Relaxed crystal structures

AlV2O4 (Fd-3m), relaxed in r2SCAN:
{"group": "Fd-3m", "origin": 2, "cell": {"a": 8.246}, "sites": [["Al", "8a", 0.125, 0.125, 0.125], ["V", "16d", 0.5, 0.5, 0.5], ["O", "32e", 0.2494, 0.2494, 0.2494]]}

La3ThV4O12 (Pm), relaxed in r2SCAN:
{"group": "Pm", "cell": {"a": 5.628, "b": 7.888, "c": 5.502, "beta": 90.87}, "sites": [["Th", "1a", 0.0558, 0, 0.9904], ["La", "1a", 0.5489, 0, 0.5116], ["La", "1b", 0.4524, 0.5, 0.4893], ["La", "1b", 0.9592, 0.5, 0.0069], ["V", "2c", 0.5044, 0.2491, 0.0041], ["V", "2c", 0, 0.2502, 0.4985], ["O", "1a", 0.4731, 0, 0.0793], ["O", "1a", 0.9828, 0, 0.4012], ["O", "1b", 0.0195, 0.5, 0.581], ["O", "1b", 0.52, 0.5, 0.9199], ["O", "2c", 0.2834, 0.2014, 0.7133], ["O", "2c", 0.8021, 0.1976, 0.7956], ["O", "2c", 0.7123, 0.2911, 0.2971], ["O", "2c", 0.2051, 0.2856, 0.21]]}

La2TaVO6 (P21/c), relaxed in r2SCAN:
{"group": "P2_1/n", "cell": {"a": 5.7, "b": 5.667, "c": 7.993, "beta": 90.12}, "sites": [["La", "4e", 0.9928, 0.0578, 0.2523], ["V", "2c", 0, 0.5, 0], ["Ta", "2b", 0.5, 0, 0], ["O", "4e", 0.0853, 0.4942, 0.2538], ["O", "4e", 0.7021, 0.2899, 0.0495], ["O", "4e", 0.206, 0.196, 0.9599]]}

AlVO3 (R-3), relaxed in r2SCAN:
{"group": "R-3", "cell": {"a": 4.864, "c": 13.566}, "sites": [["V", "6c", 0, 0, 0.3501], ["Al", "6c", 0, 0, 0.1503], ["O", "18f", 0.3132, 0.0127, 0.2457]]}

ScTi2VO6 (R3), relaxed in r2SCAN:
{"group": "R3", "cell": {"a": 5.114, "c": 14.186}, "sites": [["Sc", "3a", 0, 0, 0.356], ["V", "3a", 0, 0, 0.6564], ["Ti", "3a", 0, 0, 0.154], ["Ti", "3a", 0, 0, 0.8544], ["O", "9b", 0.3114, 0.0085, 0.2502], ["O", "9b", 0.6865, 0.983, 0.7552]]}

AlTi2VO6 (R3), relaxed in r2SCAN:
{"group": "R3", "cell": {"a": 5.002, "c": 13.661}, "sites": [["Ti", "3a", 0, 0, 0.152], ["V", "3a", 0, 0, 0.3461], ["Ti", "3a", 0, 0, 0.6495], ["Al", "3a", 0, 0, 0.8497], ["O", "9b", 0.3337, 0.0124, 0.2485], ["O", "9b", 0.7025, -0.0066, 0.755]]}

HfTi2VO6 (R3), relaxed in r2SCAN:
{"group": "R3", "cell": {"a": 5.214, "c": 14.033}, "sites": [["Ti", "3a", 0, 0, 0.154], ["V", "3a", 0, 0, 0.3504], ["Ti", "3a", 0, 0, 0.6583], ["Hf", "3a", 0, 0, 0.8582], ["O", "9b", 0.3026, -0.0102, 0.2534], ["O", "9b", 0.6858, -0.0173, 0.7549]]}

Ti3VO6 (R3), relaxed in r2SCAN:
{"group": "R3", "cell": {"a": 5.064, "c": 13.92}, "sites": [["Ti", "3a", 0, 0, 0.348], ["V", "3a", 0, 0, 0.657], ["Ti", "3a", 0, 0, 0.1538], ["Ti", "3a", 0, 0, 0.85], ["O", "9b", 0.3133, 0.011, 0.2508], ["O", "9b", 0.6858, 1.0013, 0.753]]}

Ti3VO6 (R-3), relaxed in r2SCAN:
{"group": "R-3", "cell": {"a": 5.064, "c": 27.828}, "sites": [["V", "6c", 0, 0, 0.0774], ["Ti", "6c", 0, 0, 0.1731], ["Ti", "6c", 0, 0, 0.3252], ["Ti", "6c", 0, 0, 0.4233], ["O", "18f", 0.3147, 0.9992, 0.1255], ["O", "18f", 0.687, 0.9898, 0.3743]]}
